Relaxed structures from a DFT study of Sc(N(CH3)2)3 adsorbed on Sc/Si-terminated ScSi(010) (axes c < a < b)

They can include metastable forms and reference structures, such as a clean host or a free molecule. Learned potentials proposed many of the starting structures, and made any amorphous part.

A slab (C6H18N3Sc45Si44), relaxed in rev-vdW-DF2 with the first 44 atoms held:
116
Lattice="13.552 0 0 -4.034 11.804 0 0 0 25" pbc="T T F"
Sc 0.741 0.536 6
Sc 8.998 1.61 6
Sc 3.703 2.683 6
Sc 11.96 3.756 6
Sc 6.666 4.829 6
Sc 1.371 5.902 6
Sc 9.628 6.975 6
Sc 4.334 8.048 6
Sc -0.961 9.121 6
Sc 7.296 10.194 6
Sc 2.001 11.267 6
Si 3.388 0 6.562
Si 11.645 1.073 6.562
Si 6.35 2.146 6.562
Si 1.056 3.219 6.562
Si 9.313 4.292 6.562
Si 4.018 5.365 6.562
Si -1.276 6.439 6.562
Si 6.981 7.512 6.562
Si 1.686 8.585 6.562
Si 9.943 9.658 6.562
Si 4.649 10.731 6.562
Si 10.164 0 8.182
Si 4.869 1.073 8.182
Si -0.425 2.146 8.182
Si 7.832 3.219 8.182
Si 2.537 4.292 8.182
Si 10.794 5.365 8.182
Si 5.5 6.439 8.182
Si 0.205 7.512 8.182
Si 8.462 8.585 8.182
Si 3.167 9.658 8.182
Si -2.127 10.731 8.182
Sc 7.517 0.536 8.744
Sc 2.222 1.61 8.744
Sc 10.479 2.683 8.744
Sc 5.184 3.756 8.744
Sc -0.11 4.829 8.744
Sc 8.147 5.902 8.744
Sc 2.852 6.975 8.744
Sc -2.442 8.048 8.744
Sc 5.815 9.121 8.744
Sc 0.52 10.194 8.744
Sc 8.777 11.267 8.744
Sc 10.162 0.006 10.933
Sc 4.855 1.059 10.93
Sc -0.435 2.152 10.943
Sc 7.828 3.224 10.945
Sc 2.526 4.284 10.943
Sc 10.79 5.364 10.949
Sc 5.499 6.433 10.944
Sc 0.218 7.506 10.942
Sc 8.48 8.595 10.934
Sc 3.165 9.649 10.936
Sc -2.124 10.728 10.94
Si 7.513 0.532 11.481
Si 2.215 1.608 11.491
Si 10.469 2.692 11.517
Si 5.169 3.755 11.494
Si -0.113 4.827 11.503
Si 8.153 5.912 11.488
Si 2.863 6.96 11.514
Si -2.436 8.038 11.49
Si 5.815 9.12 11.491
Si 0.519 10.185 11.492
Si 8.778 11.276 11.487
Si 8.994 1.598 13.143
Si 3.689 2.662 13.148
Si 6.668 4.85 13.103
Si 9.647 6.961 13.143
Si 7.295 10.22 13.13
Si 0.737 0.532 13.165
Si 11.946 3.756 13.182
Si 1.386 5.891 13.171
Si 4.334 8.034 13.15
Si -0.96 9.116 13.167
Si 2 11.263 13.159
Sc 6.343 2.14 13.53
Sc 11.644 1.07 13.569
Sc 1.043 3.209 13.572
Sc -1.263 6.44 13.567
Sc 7.013 7.572 13.643
Sc 1.684 8.589 13.565
Sc 9.945 9.654 13.562
Sc 4.643 10.73 13.561
Sc -0.646 11.795 13.566
Sc 9.265 4.28 13.755
Sc 4.049 5.312 13.763
Sc 6.751 5.326 15.691
N 7.066 7.456 15.93
N 8.594 4.154 15.994
N 4.571 5.052 15.965
H 9.192 7.496 15.983
H 7.553 2.289 16.058
H 5.579 3.188 16.119
H 5.01 7.958 16.144
H 10.062 5.681 16.189
H 3.321 6.749 16.205
H 8.409 9.056 16.361
H 9.253 2.178 16.509
H 3.869 3.083 16.489
C 8.331 7.952 16.488
H 6.135 9.292 16.481
C 8.36 2.831 16.584
C 4.747 3.75 16.604
C 5.981 8.198 16.591
H 10.607 4.068 16.716
C 9.738 4.757 16.697
C 3.579 5.815 16.73
H 2.638 5.242 16.854
H 8.412 7.757 17.579
H 8.081 2.893 17.659
H 4.968 3.832 17.692
H 3.936 6.086 17.747
H 5.938 7.989 17.682
H 9.508 5.018 17.752

A slab (C6H18N3Sc45Si44), relaxed in rev-vdW-DF2 with the first 44 atoms held:
116
Lattice="13.552 0 0 -4.034 11.804 0 0 0 25" pbc="T T F"
Sc 0.741 0.536 6
Sc 8.998 1.61 6
Sc 3.703 2.683 6
Sc 11.96 3.756 6
Sc 6.666 4.829 6
Sc 1.371 5.902 6
Sc 9.628 6.975 6
Sc 4.334 8.048 6
Sc -0.961 9.121 6
Sc 7.296 10.194 6
Sc 2.001 11.267 6
Si 3.388 0 6.562
Si 11.645 1.073 6.562
Si 6.35 2.146 6.562
Si 1.056 3.219 6.562
Si 9.313 4.292 6.562
Si 4.018 5.365 6.562
Si -1.276 6.439 6.562
Si 6.981 7.512 6.562
Si 1.686 8.585 6.562
Si 9.943 9.658 6.562
Si 4.649 10.731 6.562
Si 10.164 0 8.182
Si 4.869 1.073 8.182
Si -0.425 2.146 8.182
Si 7.832 3.219 8.182
Si 2.537 4.292 8.182
Si 10.794 5.365 8.182
Si 5.5 6.439 8.182
Si 0.205 7.512 8.182
Si 8.462 8.585 8.182
Si 3.167 9.658 8.182
Si -2.127 10.731 8.182
Sc 7.517 0.536 8.744
Sc 2.222 1.61 8.744
Sc 10.479 2.683 8.744
Sc 5.184 3.756 8.744
Sc -0.11 4.829 8.744
Sc 8.147 5.902 8.744
Sc 2.852 6.975 8.744
Sc -2.442 8.048 8.744
Sc 5.815 9.121 8.744
Sc 0.52 10.194 8.744
Sc 8.777 11.267 8.744
Sc 10.154 0.006 10.943
Sc 4.865 1.078 10.944
Sc -0.436 2.138 10.943
Sc 7.828 3.218 10.949
Sc 2.537 4.287 10.944
Sc 10.807 5.36 10.942
Sc 5.518 6.448 10.934
Sc 0.202 7.503 10.937
Sc 8.466 8.581 10.94
Sc 3.165 9.664 10.933
Sc -2.141 10.717 10.93
Si 7.506 0.546 11.517
Si 2.207 1.609 11.494
Si 10.477 2.681 11.503
Si 5.19 3.765 11.487
Si -0.1 4.813 11.515
Si 8.154 5.892 11.49
Si 2.852 6.974 11.491
Si -2.444 8.039 11.492
Si 5.816 9.13 11.487
Si 0.516 10.19 11.481
Si 8.771 11.266 11.491
Si 0.727 0.515 13.148
Si 3.707 2.704 13.103
Si 6.685 4.815 13.143
Si 4.332 8.074 13.13
Si 1.997 11.256 13.143
Si 8.984 1.61 13.182
Si 11.976 3.745 13.172
Si 1.371 5.887 13.151
Si 9.629 6.97 13.167
Si -0.962 9.117 13.159
Si 7.293 10.19 13.165
Sc -0.653 11.799 13.529
Sc 11.633 1.062 13.573
Sc 9.327 4.294 13.568
Sc 4.05 5.426 13.642
Sc -1.278 6.443 13.565
Sc 6.982 7.508 13.562
Sc 1.68 8.584 13.561
Sc 9.943 9.649 13.566
Sc 4.647 10.728 13.569
Sc 6.304 2.135 13.755
Sc 1.089 3.164 13.764
Sc 3.796 3.182 15.692
N 4.101 5.314 15.928
N 5.643 2.019 15.997
N 1.617 2.893 15.965
H 6.227 5.391 15.972
H 4.635 0.136 16.066
H 2.659 1.046 16.112
H 2.039 5.782 16.149
H 7.084 3.572 16.191
H 0.348 4.573 16.221
H 5.417 6.937 16.353
H 6.335 0.058 16.524
H 0.949 0.905 16.465
C 5.36 5.833 16.48
H 3.141 7.136 16.479
C 5.43 0.694 16.593
C 1.812 1.589 16.594
C 3.007 6.039 16.592
H 7.657 1.969 16.721
C 6.776 2.644 16.699
C 0.618 3.638 16.738
H -0.316 3.053 16.859
H 5.451 5.639 17.571
H 5.148 0.757 17.666
H 2.025 1.665 17.684
H 2.971 5.832 17.684
H 6.541 2.901 17.754
H 0.974 3.905 17.756

A slab (C6H18N3Sc45Si44), relaxed in rev-vdW-DF2 with the first 44 atoms held:
116
Lattice="13.552 0 0 -4.034 11.804 0 0 0 25" pbc="T T F"
Sc 0.741 0.536 6
Sc 8.998 1.61 6
Sc 3.703 2.683 6
Sc 11.96 3.756 6
Sc 6.666 4.829 6
Sc 1.371 5.902 6
Sc 9.628 6.975 6
Sc 4.334 8.048 6
Sc -0.961 9.121 6
Sc 7.296 10.194 6
Sc 2.001 11.267 6
Si 3.388 0 6.562
Si 11.645 1.073 6.562
Si 6.35 2.146 6.562
Si 1.056 3.219 6.562
Si 9.313 4.292 6.562
Si 4.018 5.365 6.562
Si -1.276 6.439 6.562
Si 6.981 7.512 6.562
Si 1.686 8.585 6.562
Si 9.943 9.658 6.562
Si 4.649 10.731 6.562
Si 10.164 0 8.182
Si 4.869 1.073 8.182
Si -0.425 2.146 8.182
Si 7.832 3.219 8.182
Si 2.537 4.292 8.182
Si 10.794 5.365 8.182
Si 5.5 6.439 8.182
Si 0.205 7.512 8.182
Si 8.462 8.585 8.182
Si 3.167 9.658 8.182
Si -2.127 10.731 8.182
Sc 7.517 0.536 8.744
Sc 2.222 1.61 8.744
Sc 10.479 2.683 8.744
Sc 5.184 3.756 8.744
Sc -0.11 4.829 8.744
Sc 8.147 5.902 8.744
Sc 2.852 6.975 8.744
Sc -2.442 8.048 8.744
Sc 5.815 9.121 8.744
Sc 0.52 10.194 8.744
Sc 8.777 11.267 8.744
Sc 10.16 0 10.936
Sc 4.859 1.068 10.937
Sc -0.426 2.147 10.939
Sc 7.834 3.22 10.941
Sc 2.532 4.287 10.935
Sc 10.798 5.374 10.942
Sc 5.502 6.437 10.947
Sc 0.207 7.513 10.94
Sc 8.461 8.581 10.946
Sc 3.163 9.656 10.937
Sc -2.128 10.734 10.938
Si 7.509 0.539 11.496
Si 2.218 1.61 11.492
Si 10.478 2.685 11.5
Si 5.185 3.751 11.501
Si -0.109 4.829 11.493
Si 8.154 5.903 11.504
Si 2.852 6.972 11.488
Si -2.447 8.05 11.493
Si 5.813 9.118 11.504
Si 0.517 10.194 11.494
Si 8.771 11.268 11.491
Si 8.989 1.603 13.148
Si 11.978 3.749 13.148
Si 4.322 8.049 13.144
Si 0.736 0.538 13.164
Si 3.689 2.68 13.152
Si 6.692 4.828 13.15
Si 1.371 5.902 13.165
Si 9.626 6.985 13.152
Si -0.964 9.123 13.166
Si 7.288 10.201 13.158
Si 1.996 11.263 13.163
Sc 11.641 1.067 13.567
Sc 6.326 2.143 13.61
Sc 1.059 3.219 13.571
Sc 4.017 5.356 13.562
Sc -1.275 6.443 13.568
Sc 1.684 8.584 13.566
Sc 9.944 9.665 13.56
Sc 4.639 10.733 13.562
Sc -0.653 11.803 13.566
Sc 9.362 4.285 13.685
Sc 6.968 7.52 13.713
H 5.334 1.801 15.736
H 7.137 2.145 15.799
Sc 7.102 4.994 15.811
N 9.184 4.368 15.949
N 6.777 7.122 15.978
H 9.723 6.422 16.082
H 8.591 8.205 16.144
H 9.115 2.248 16.158
H 4.831 6.284 16.204
C 6.175 2.239 16.357
H 4.867 8.042 16.356
H 11.032 5.291 16.501
H 10.66 2.986 16.624
C 9.559 3.127 16.643
C 9.936 5.465 16.577
C 5.444 7.126 16.592
C 7.61 8.129 16.643
H 7.142 9.133 16.608
N 5.921 3.599 16.753
H 3.839 3.288 17.077
H 6.282 1.537 17.212
C 4.747 3.659 17.601
H 9.249 3.141 17.709
H 9.711 5.56 17.662
H 5.493 7.023 17.697
H 7.795 7.884 17.71
H 4.549 4.689 17.93
H 4.869 3.036 18.512

A slab (C6H18N3Sc45Si44), relaxed in rev-vdW-DF2 with the first 44 atoms held:
116
Lattice="13.552 0 0 -4.034 11.804 0 0 0 25" pbc="T T F"
Sc 0.741 0.536 6
Sc 8.998 1.61 6
Sc 3.703 2.683 6
Sc 11.96 3.756 6
Sc 6.666 4.829 6
Sc 1.371 5.902 6
Sc 9.628 6.975 6
Sc 4.334 8.048 6
Sc -0.961 9.121 6
Sc 7.296 10.194 6
Sc 2.001 11.267 6
Si 3.388 0 6.562
Si 11.645 1.073 6.562
Si 6.35 2.146 6.562
Si 1.056 3.219 6.562
Si 9.313 4.292 6.562
Si 4.018 5.365 6.562
Si -1.276 6.439 6.562
Si 6.981 7.512 6.562
Si 1.686 8.585 6.562
Si 9.943 9.658 6.562
Si 4.649 10.731 6.562
Si 10.164 0 8.182
Si 4.869 1.073 8.182
Si -0.425 2.146 8.182
Si 7.832 3.219 8.182
Si 2.537 4.292 8.182
Si 10.794 5.365 8.182
Si 5.5 6.439 8.182
Si 0.205 7.512 8.182
Si 8.462 8.585 8.182
Si 3.167 9.658 8.182
Si -2.127 10.731 8.182
Sc 7.517 0.536 8.744
Sc 2.222 1.61 8.744
Sc 10.479 2.683 8.744
Sc 5.184 3.756 8.744
Sc -0.11 4.829 8.744
Sc 8.147 5.902 8.744
Sc 2.852 6.975 8.744
Sc -2.442 8.048 8.744
Sc 5.815 9.121 8.744
Sc 0.52 10.194 8.744
Sc 8.777 11.267 8.744
Sc 10.165 0.004 10.946
Sc 4.867 1.071 10.941
Sc -0.428 2.148 10.947
Sc 7.827 3.211 10.942
Sc 2.541 4.298 10.936
Sc 10.792 5.365 10.941
Sc 5.5 6.438 10.939
Sc 0.215 7.517 10.938
Sc 8.466 8.585 10.936
Sc 3.168 9.655 10.938
Sc -2.123 10.733 10.938
Si 7.521 0.535 11.493
Si 2.222 1.613 11.488
Si 10.472 2.682 11.504
Si 5.182 3.756 11.493
Si -0.111 4.833 11.502
Si 8.147 5.9 11.5
Si 2.856 6.975 11.492
Si -2.435 8.046 11.496
Si 5.82 9.121 11.49
Si 0.522 10.195 11.494
Si 8.779 11.27 11.504
Si 0.751 0.537 13.145
Si 6.647 4.836 13.148
Si 9.637 6.982 13.148
Si 8.999 1.601 13.151
Si 3.702 2.683 13.165
Si 11.933 3.756 13.152
Si 1.385 5.904 13.152
Si 4.338 8.047 13.164
Si -0.956 9.126 13.164
Si 7.304 10.187 13.157
Si 2.004 11.266 13.166
Sc 3.389 0.002 13.567
Sc 6.349 2.142 13.568
Sc 1.056 3.229 13.563
Sc 4.015 5.366 13.572
Sc -1.252 6.442 13.609
Sc 6.985 7.517 13.566
Sc 1.694 8.586 13.566
Sc 9.953 9.656 13.562
Sc 4.648 10.725 13.559
Sc 11.656 1.063 13.712
Sc 9.264 4.301 13.685
H -0.236 6.743 15.741
Sc 11.518 3.577 15.813
H -2.042 6.416 15.809
N 9.442 4.224 15.949
N 11.819 1.446 15.98
H 9.984 0.395 16.123
H 8.868 2.179 16.076
H 0.228 2.243 16.228
H 9.535 6.343 16.155
H 0.152 0.487 16.38
C -1.078 6.315 16.364
H 7.578 3.332 16.498
C 10.961 0.452 16.634
C -0.407 1.415 16.609
C 8.671 3.138 16.574
C 9.081 5.47 16.642
H 7.982 5.624 16.624
H 7.377 11.245 16.603
N -0.837 4.952 16.762
H 1.247 5.245 17.095
H -1.178 7.017 17.22
C 0.333 4.882 17.614
H 10.767 0.7 17.699
H -0.468 1.517 17.714
H 8.895 3.035 17.658
H 9.392 5.454 17.708
H 0.521 3.85 17.944
H 0.213 5.506 18.525
